Relaxed surfaces of Hf2ZnN (P63/mmc)

Miller indices refer to the conventional cell with roughly a = 3.2 Å, c = 13.8 Å. A slab's termination, or an adsorbate's site, needn't be the most stable one. Unless it was free, the lattice is the bulk crystal's, which may come from another functional.

A (10-10) slab (16 Hf, 8 N and 8 Zn atoms), relaxed in r2SCAN:
32
Lattice="3.2215 0 0 0 13.8214 0 0 0 27.0896" pbc="T T F"
Hf 0 8.143 8.64
Hf 0 12.59 8.64
Zn 1.611 10.366 9.147
N 1.611 0.125 9.289
N 1.611 6.786 9.289
Hf 0 1.258 10.316
Hf 0 5.653 10.316
Hf 1.611 8.095 11.226
Zn 0 10.366 11.194
Hf 1.611 12.637 11.226
Zn 1.611 3.455 11.331
N 0 0.09 12.137
N 0 6.821 12.137
Hf 1.611 1.25 13.149
Hf 1.611 5.661 13.149
Zn 1.611 10.366 13.261
Zn 0 3.455 13.829
Hf 0 8.16 13.941
Hf 0 12.572 13.941
N 1.611 7 14.952
N 1.611 13.732 14.952
Zn 0 10.366 15.758
Hf 0 1.184 15.863
Zn 1.611 3.455 15.896
Hf 0 5.726 15.863
Hf 1.611 8.169 16.773
Hf 1.611 12.564 16.773
N 0 7.035 17.801
N 0 13.697 17.801
Zn 0 3.455 17.943
Hf 1.611 1.232 18.449
Hf 1.611 5.679 18.449

A (10-11) slab (32 Hf, 16 N and 16 Zn atoms), relaxed in r2SCAN:
64
Lattice="3.2215 0 0 0 28.2004 0 0 0 25.939" pbc="T T F"
N 0 0.09 7.826
Hf 0 22.125 8.338
Hf 1.611 8.114 8.408
Hf 1.611 1.048 8.638
N 1.611 20.697 8.75
N 0 6.666 8.771
Hf 0 15.148 8.776
Hf 0 26.641 9.043
Hf 1.611 12.568 9.14
Zn 1.611 24.309 9.067
Zn 0 10.247 9.346
Hf 1.611 5.348 9.55
Hf 0 19.388 9.555
Zn 0 3.014 10.126
Zn 1.611 17.087 10.129
N 1.611 27.715 10.178
N 0 13.645 10.286
Hf 0 7.571 10.931
Hf 1.611 21.641 10.889
Zn 0 23.928 11.032
Zn 1.611 9.818 11.335
Hf 0 0.476 11.44
Hf 1.611 14.613 11.466
N 1.611 6.149 11.576
N 0 20.229 11.574
Hf 1.611 26.073 11.75
Hf 0 12.032 11.804
Hf 0 4.805 12.332
Hf 1.611 18.895 12.343
Zn 1.611 2.498 12.583
Zn 0 16.587 12.775
N 0 27.056 12.924
N 1.611 13.036 13.015
Zn 1.611 23.505 13.164
Zn 0 9.394 13.356
Hf 1.611 7.087 13.607
Hf 0 21.198 13.596
Hf 1.611 28.061 14.135
Hf 0 14.019 14.189
N 0 5.743 14.363
N 1.611 19.864 14.365
Hf 1.611 11.416 14.499
Hf 0 25.479 14.473
Zn 0 2.075 14.604
Zn 1.611 16.164 14.907
Hf 1.611 4.321 15.008
Hf 0 18.451 15.05
N 1.611 26.447 15.653
Zn 1.611 8.879 15.813
N 0 12.378 15.761
Zn 0 23.006 15.81
Hf 0 6.544 16.389
Hf 1.611 20.705 16.384
Zn 1.611 1.645 16.593
Hf 0 27.524 16.799
Hf 1.611 13.452 16.896
Zn 0 15.784 16.872
N 1.611 5.226 17.168
N 0 19.395 17.189
Hf 1.611 24.945 17.162
Hf 0 10.844 17.301
Hf 0 3.778 17.531
Hf 1.611 17.967 17.601
N 1.611 11.802 18.113

A (0001) slab (4 Hf, 2 N and 2 Zn atoms), relaxed in r2SCAN with the first 3 atoms held:
8
Lattice="3.2215 0 0 -1.6107 2.7899 0 0 0 26.6019" pbc="T T F"
Zn 0 1.86 12.191
Hf 1.611 0.93 14.411
N 0 0 15.647
Hf 0 1.86 7.481
N 0 0 8.761
Hf 1.611 0.93 9.965
Hf 0 1.86 16.919
Zn 1.611 0.93 19.043

A (11-28) slab (36 Hf, 18 N and 18 Zn atoms), relaxed in r2SCAN:
72
Lattice="5.5798 0 0 0 18.8966 0 0 0 25.096" pbc="T T F"
Hf 2.016 0.63 7.557
Hf 3.564 10.078 7.557
N 2.506 8.394 7.936
N 3.074 17.842 7.936
Hf 1.758 6.425 8.287
Hf 3.822 15.873 8.287
Zn 0.365 2.886 8.5
Zn 5.215 12.334 8.5
Hf 0.773 9.358 8.808
Hf 4.806 18.806 8.808
Zn 3.486 2.573 8.912
Zn 2.094 12.021 8.912
N 0.041 7.28 9.1
N 5.539 16.728 9.1
Hf 4.66 5.253 9.416
Hf 0.919 14.701 9.416
Hf 3.732 8.085 9.787
Hf 1.848 17.533 9.787
N 2.724 6.168 10.183
N 2.856 15.617 10.183
Zn 1.359 1.357 10.271
Zn 4.221 10.805 10.271
Hf 1.847 4.164 10.541
Hf 3.732 13.613 10.541
Hf 0.914 7.095 11.166
Hf 4.665 16.543 11.166
Zn 3.584 0.321 11.342
Zn 1.996 9.769 11.342
N 0.002 5.078 11.415
N 5.578 14.526 11.415
Hf 4.686 3.004 11.615
Hf 0.894 12.452 11.615
Hf 3.685 5.93 12.18
Hf 1.894 15.379 12.18
N 2.79 3.956 12.548
Zn 4.441 8.68 12.548
N 2.79 13.405 12.548
Zn 1.138 18.129 12.548
Hf 1.894 1.982 12.916
Hf 3.685 11.43 12.916
Hf 0.894 4.909 13.481
Hf 4.686 14.357 13.481
N 5.578 2.834 13.681
N 0.002 12.283 13.681
Zn 1.996 7.591 13.753
Zn 3.584 17.04 13.753
Hf 4.665 0.818 13.929
Hf 0.914 10.266 13.929
Hf 3.732 3.748 14.555
Hf 1.847 13.196 14.555
Zn 4.221 6.556 14.825
Zn 1.359 16.004 14.825
N 2.856 1.744 14.913
N 2.724 11.193 14.913
Hf 3.732 9.276 15.309
Hf 1.848 18.724 15.309
Hf 0.919 2.659 15.68
Hf 4.66 12.108 15.68
N 5.539 0.633 15.996
N 0.041 10.081 15.996
Zn 2.094 5.34 16.184
Zn 3.486 14.788 16.184
Hf 0.773 8.003 16.288
Hf 4.806 17.451 16.288
Zn 5.215 5.027 16.596
Zn 0.365 14.475 16.596
Hf 3.822 1.488 16.809
Hf 1.758 10.936 16.809
N 2.506 8.967 17.16
N 3.074 18.415 17.16
Hf 3.564 7.282 17.538
Hf 2.016 16.731 17.538

A (10-13) slab (40 Hf, 20 N and 20 Zn atoms), relaxed in r2SCAN:
80
Lattice="3.2215 0 0 0 32.3162 0 0 0 26.9322" pbc="T T F"
N 0 32.043 7.641
Hf 0 30.202 8.467
Hf 1.611 0.507 8.634
N 1.611 7.413 8.647
Hf 1.611 14.058 8.567
Zn 0 19.507 8.648
N 0 23.457 8.577
Hf 1.611 24.927 8.587
Zn 1.611 3.423 8.711
Hf 0 8.881 8.675
Hf 0 16.614 8.863
Hf 1.611 21.937 8.897
Hf 0 5.891 8.955
Zn 1.611 11.191 9.033
Zn 0 27.237 8.986
N 1.611 30.898 9.796
N 0 14.715 9.949
Zn 0 2.023 10.7
Zn 1.611 18.132 10.788
Hf 1.611 28.819 10.789
Hf 0 12.711 10.894
Hf 0 23.588 10.911
Hf 1.611 7.51 11
N 0 5.96 11.148
N 1.611 22.045 11.087
Hf 1.611 4.416 11.269
Zn 0 9.88 11.327
Hf 1.611 15.309 11.337
Hf 0 20.507 11.268
Zn 1.611 25.967 11.251
Hf 0 31.449 11.27
N 0 29.445 12.22
N 1.611 13.292 12.34
Zn 1.611 0.546 13.196
Hf 0 27.394 13.155
Hf 1.611 11.241 13.267
Hf 1.611 22.175 13.308
Hf 0 6.026 13.356
Zn 0 16.672 13.357
N 1.611 4.466 13.466
N 0 20.624 13.466
Hf 0 2.906 13.576
Hf 1.611 19.073 13.624
Zn 0 24.577 13.576
Zn 1.611 8.386 13.736
Hf 1.611 30.008 13.665
Hf 0 13.855 13.777
N 1.611 27.957 14.593
N 0 11.803 14.712
Hf 1.611 25.939 15.595
Zn 0 31.368 15.605
Hf 1.611 4.517 15.663
Hf 0 9.8 15.663
Zn 1.611 15.282 15.682
Hf 0 20.742 15.664
N 0 2.973 15.784
N 1.611 19.204 15.845
Hf 1.611 1.422 15.932
Hf 0 17.66 16.021
Hf 0 28.538 16.038
Hf 1.611 12.429 16.143
Zn 1.611 23.117 16.144
Zn 0 6.909 16.233
N 0 26.534 16.983
N 1.611 10.35 17.136
Zn 0 14.012 17.946
Zn 1.611 30.058 17.899
Hf 0 3.042 17.977
Hf 1.611 19.312 18.036
Hf 0 24.635 18.069
Zn 1.611 5.509 18.221
Hf 0 0.052 18.257
N 1.611 1.519 18.285
Hf 1.611 8.426 18.299
Hf 1.611 16.322 18.345
Zn 0 21.741 18.285
N 0 17.792 18.355
Hf 1.611 27.191 18.366
Hf 0 11.047 18.465
N 0 9.205 19.292

A (10-11) slab (16 Hf, 8 N and 8 Zn atoms), relaxed in r2SCAN with the first 12 atoms held:
32
Lattice="3.2215 0 0 1.6107 14.1002 0 0 0 25.7111" pbc="T T F"
Hf 3.221 7.617 10.935
Hf 3.221 0.475 11.391
N 1.611 6.222 11.602
Hf 3.221 11.969 11.813
Hf 3.221 4.827 12.269
Zn 1.611 2.467 12.742
N 1.611 12.996 12.969
Zn 3.221 9.425 13.197
Hf 1.611 7.065 13.67
Hf 3.221 14.024 14.126
N 3.221 5.67 14.337
Hf 1.611 11.417 14.548
N 3.221 0.063 7.811
Hf 1.611 8.095 8.359
Hf 1.611 1.03 8.603
N 3.221 6.675 8.772
Zn 3.221 10.238 9.082
Hf 1.611 12.533 9.057
Hf 1.611 5.364 9.56
Zn 3.221 3.017 10.066
N 3.221 13.607 10.182
Zn 1.611 9.882 11.027
Zn 3.221 2.037 14.868
Hf 1.611 4.304 15.018
N 3.221 12.41 15.685
Zn 1.611 8.894 15.871
Hf 3.221 6.535 16.386
Zn 1.611 1.644 16.81
Hf 1.611 13.45 16.834
N 1.611 5.221 17.179
Hf 3.221 10.873 17.202
Hf 3.221 3.798 17.577

A (10-18) slab (32 Hf, 16 N and 16 Zn atoms), relaxed in r2SCAN with the first 26 atoms held:
64
Lattice="3.2215 0 0 0 26.2522 0 0 0 26.404" pbc="T T F"
N 0 12.021 10.999
N 0 25.147 10.999
Hf 0 14.253 11.07
Zn 1.611 4.667 11.488
Hf 1.611 0.336 11.56
Hf 0 21.334 11.907
Zn 0 17.002 11.978
Hf 1.611 7.417 12.396
N 1.611 9.649 12.468
Hf 1.611 11.881 12.539
N 1.611 22.775 12.468
Zn 0 2.295 12.957
Hf 0 24.216 13.029
Zn 1.611 14.631 13.447
Hf 1.611 18.962 13.375
Hf 0 5.045 13.865
N 0 7.277 13.936
N 0 20.403 13.936
Hf 0 9.509 14.008
Zn 1.611 26.175 14.426
Hf 1.611 21.844 14.497
Hf 0 16.59 14.844
Zn 0 12.259 14.916
Hf 1.611 2.673 15.334
N 1.611 4.905 15.405
N 1.611 18.031 15.405
Hf 1.611 2.061 7.576
Zn 1.611 23.846 7.741
N 0 3.615 7.915
Hf 0 14.59 8.045
Hf 0 18.737 8.043
N 0 16.719 8.233
Hf 1.611 4.899 8.546
Hf 0 26.015 8.902
Zn 0 21.595 9.074
Zn 1.611 8.059 9.254
Hf 1.611 12.192 9.412
N 1.611 1.219 9.563
N 1.611 14.413 9.554
Hf 1.611 16.628 9.655
Hf 0 2.701 10.092
Zn 0 6.428 10.293
Zn 1.611 19.452 10.415
Hf 1.611 23.671 10.432
Hf 0 9.774 10.891
Hf 1.611 7.152 15.513
Hf 0 19.507 15.972
Zn 0 23.726 15.989
Zn 1.611 10.497 16.111
Hf 1.611 14.225 16.312
Hf 0 0.298 16.749
N 0 2.512 16.85
N 0 15.707 16.841
Hf 0 4.734 16.992
Zn 0 8.866 17.15
Zn 1.611 21.582 17.33
Hf 1.611 17.163 17.502
Hf 0 12.027 17.858
N 1.611 0.207 18.171
Hf 1.611 2.336 18.359
Hf 1.611 24.44 18.361
N 1.611 13.31 18.489
Zn 0 19.332 18.663
Hf 0 14.865 18.829

A (10-16) slab (24 Hf, 12 N and 12 Zn atoms), relaxed in r2SCAN with the first 16 atoms held:
48
Lattice="3.2215 0 0 0 21.7081 0 0 0 24.6033" pbc="T T F"
Zn 1.611 5.883 11.117
Hf 1.611 20.301 11.053
Hf 1.611 13.172 11.182
N 0 0.097 11.413
N 1.611 10.951 11.413
Hf 1.611 8.73 11.645
Zn 1.611 16.02 11.71
Hf 1.611 1.601 11.774
Hf 0 18.15 12.829
Zn 0 3.732 12.894
Hf 0 11.021 12.959
N 0 8.8 13.19
N 1.611 19.654 13.19
Hf 0 6.579 13.421
Zn 0 13.869 13.486
Hf 0 21.158 13.551
Hf 1.611 2.791 7.582
Hf 1.611 17.197 7.576
N 0 4.366 7.705
N 1.611 15.209 8.017
Hf 1.611 13.103 8.128
Hf 1.611 5.721 8.17
Zn 1.611 20.03 8.303
Zn 1.611 8.898 8.487
Hf 0 0.695 9.235
Hf 0 15.328 9.454
N 1.611 2.207 9.668
Zn 0 7.435 9.725
N 0 13.137 9.655
Hf 0 10.881 9.819
Zn 0 18.184 9.867
Hf 0 3.749 9.993
Hf 1.611 16.003 14.611
Zn 1.611 1.567 14.736
Hf 1.611 8.871 14.784
N 1.611 6.615 14.948
Zn 1.611 12.317 14.878
N 0 17.545 14.935
Hf 1.611 4.424 15.149
Hf 1.611 19.056 15.368
Zn 0 10.853 16.117
Zn 0 21.43 16.3
Hf 0 14.03 16.434
Hf 0 6.649 16.476
N 0 4.543 16.586
N 1.611 15.386 16.898
Hf 0 2.554 17.027
Hf 0 16.961 17.021

A (10-19) slab (32 Hf, 16 N and 16 Zn atoms), relaxed in r2SCAN with the first 33 atoms held:
64
Lattice="3.2215 0 0 1.6107 28.6618 0 0 0 29.6483" pbc="T T F"
N 3.221 24.662 12.17
Hf 1.611 6.884 12.657
Zn 3.221 16.478 12.731
N 1.611 9.109 12.843
Hf 1.611 26.073 12.804
Hf 3.221 20.807 12.881
Zn 3.221 1.74 12.955
Hf 1.611 11.334 13.029
N 1.611 22.218 13.516
Hf 3.221 4.44 14.003
Zn 1.611 14.034 14.076
Hf 3.221 23.629 14.15
N 3.221 6.665 14.188
Hf 1.611 18.363 14.227
Zn 3.221 27.958 14.3
Hf 3.221 8.89 14.374
N 3.221 19.774 14.861
Hf 1.611 1.996 15.348
Zn 3.221 11.59 15.422
N 1.611 4.221 15.534
Hf 1.611 21.185 15.495
Hf 3.221 15.919 15.572
Zn 1.611 25.514 15.646
Hf 1.611 6.446 15.719
N 1.611 17.33 16.206
Hf 1.611 28.213 16.693
Zn 1.611 9.146 16.767
Hf 3.221 18.74 16.841
N 3.221 1.777 16.879
Hf 1.611 13.475 16.918
Zn 3.221 23.07 16.991
Hf 3.221 4.002 17.065
N 3.221 14.886 17.552
Hf 1.611 1.784 7.564
N 3.221 3.306 7.964
Hf 1.611 4.552 8.678
Hf 1.611 28.08 8.832
N 1.611 0.839 9.514
Zn 1.611 7.491 9.653
Hf 1.611 11.661 10.001
Hf 3.221 2.294 10.091
N 1.611 13.654 10.219
Hf 3.221 25.676 10.169
Zn 3.221 5.787 10.612
N 1.611 27.099 10.868
Hf 3.221 9.262 11.26
Hf 3.221 28.513 11.448
N 3.221 11.601 11.533
Hf 3.221 13.86 11.473
Hf 1.611 23.236 11.515
Zn 1.611 4.027 11.696
Zn 3.221 7.011 17.949
Hf 3.221 25.774 18.045
Hf 1.611 16.313 18.098
N 3.221 28.001 18.181
Zn 1.611 20.765 18.277
Hf 1.611 1.609 18.423
Zn 1.611 5.154 19.048
Hf 1.611 23.395 19.458
N 1.611 25.598 19.498
Hf 1.611 27.818 19.801
Zn 3.221 3.279 20.055
Hf 3.221 25.409 21.016
Zn 1.611 1.257 21.1

A (10-17) slab (28 Hf, 14 N and 14 Zn atoms), relaxed in r2SCAN with the first 20 atoms held:
56
Lattice="3.2215 0 0 1.6107 23.9254 0 0 0 26.0132" pbc="T T F"
Hf 1.611 2.519 11.123
Zn 3.221 22.126 11.461
N 3.221 3.992 11.595
Zn 1.611 9.784 11.729
Hf 1.611 5.465 12.066
Hf 1.611 17.048 12.335
N 1.611 14.816 12.401
Hf 1.611 12.584 12.467
Hf 3.221 0.242 12.735
Zn 1.611 19.849 13.072
N 1.611 1.715 13.207
Zn 3.221 7.507 13.341
Hf 3.221 3.188 13.678
Hf 3.221 14.771 13.947
N 3.221 12.539 14.012
Hf 3.221 10.307 14.078
Hf 3.221 21.89 14.347
Zn 3.221 17.572 14.684
N 1.611 23.363 14.818
Zn 1.611 5.229 14.953
Hf 3.221 23.59 7.448
Hf 3.221 19.449 7.693
N 3.221 21.58 7.754
Hf 1.611 6.976 7.976
N 3.221 8.535 8.227
Zn 1.611 2.446 8.371
Hf 1.611 9.854 8.787
Hf 1.611 17.151 9.19
N 1.611 19.367 9.213
Hf 1.611 21.577 9.179
Zn 1.611 13.06 9.278
Hf 3.221 4.757 9.463
Zn 3.221 0.491 9.794
N 1.611 6.234 10.012
Zn 3.221 11.496 10.427
Hf 3.221 7.739 10.454
Hf 3.221 19.305 10.746
Hf 3.221 14.844 10.829
N 3.221 17.097 10.781
Hf 1.611 0.949 15.295
Hf 1.611 8.016 15.636
N 1.611 10.217 15.603
Hf 1.611 12.486 15.617
Zn 1.611 15.933 15.962
Hf 1.611 19.615 15.958
N 3.221 21.131 16.392
Zn 3.221 3.093 16.525
Hf 1.611 22.621 16.962
N 3.221 8.013 17.074
Hf 3.221 10.132 17.128
Zn 3.221 14.377 17.08
Hf 3.221 5.995 17.334
Hf 3.221 17.529 17.644
Zn 1.611 0.911 17.995
N 1.611 18.85 18.198
Hf 3.221 20.421 18.432

A (10-12) slab (20 Hf, 10 N and 10 Zn atoms), relaxed in r2SCAN with the first 14 atoms held:
40
Lattice="3.2215 0 0 0 14.9053 0 0 0 27.1043" pbc="T T F"
Hf 1.611 9.93 11.78
Hf 0 12.57 11.843
Hf 0 4.769 12.706
Zn 1.611 7.175 12.674
N 1.611 3.275 13.105
N 0 10.728 13.105
Hf 0 1.781 13.505
Zn 1.611 14.28 13.536
Hf 0 8.885 14.367
Hf 1.611 11.525 14.43
Hf 1.611 3.725 15.293
Zn 0 6.131 15.261
N 0 2.231 15.692
N 1.611 9.683 15.692
Hf 0 6.709 7.667
N 1.611 5.235 7.797
N 0 12.608 8.146
Hf 0 3.821 8.368
Zn 1.611 1.41 8.594
Zn 1.611 8.612 8.893
Hf 1.611 13.504 9.011
Hf 0 10.888 9.199
Hf 1.611 5.742 10.097
N 0 4.249 10.525
N 1.611 11.796 10.469
Zn 0 7.932 10.74
Zn 0 0.379 10.846
Hf 1.611 2.782 10.958
Hf 1.611 0.724 16.054
Zn 0 13.216 16.088
Hf 1.611 7.829 16.939
Hf 0 10.475 17.056
Zn 1.611 5.08 17.812
Hf 0 2.653 17.852
N 0 8.603 18.246
N 1.611 1.159 18.346
Hf 0 14.604 18.55
Zn 1.611 12.235 18.711
Hf 0 6.807 19.453
Hf 1.611 9.373 19.532

A (10-14) slab (20 Hf, 10 N and 10 Zn atoms), relaxed in r2SCAN with the first 16 atoms held:
40
Lattice="3.2215 0 0 0 17.7643 0 0 0 25.9062" pbc="T T F"
Zn 0 1.52 11.118
Hf 0 16.389 11.171
Hf 1.611 3.831 11.789
N 0 5.377 11.841
N 0 14.259 11.841
Hf 1.611 6.923 11.894
Hf 0 12.129 12.512
Zn 0 9.234 12.565
Hf 1.611 14.636 13.341
Zn 1.611 17.532 13.288
Hf 0 2.079 13.959
N 1.611 3.624 14.012
N 1.611 12.506 14.012
Hf 0 5.17 14.065
Zn 1.611 7.481 14.736
Hf 1.611 10.376 14.683
N 0 17.432 7.676
Hf 0 15.508 8.236
Hf 1.611 0.315 8.769
Zn 1.611 3.147 9.153
Zn 0 11.668 9.351
N 1.611 7.085 9.516
Hf 0 5.55 9.661
Hf 0 8.518 9.716
N 1.611 16.031 9.671
Hf 1.611 13.812 10.337
Zn 1.611 10.504 10.883
Zn 0 15.767 15.416
Hf 0 12.885 15.531
Hf 1.611 0.307 16.07
N 0 1.864 16.139
N 0 10.759 16.147
Hf 1.611 3.421 16.272
Zn 0 5.833 16.764
Hf 0 8.713 16.912
Hf 1.611 11.178 17.621
Zn 1.611 14.093 17.602
Hf 0 16.365 18.174
Hf 0 1.621 18.283
N 1.611 0.037 18.393
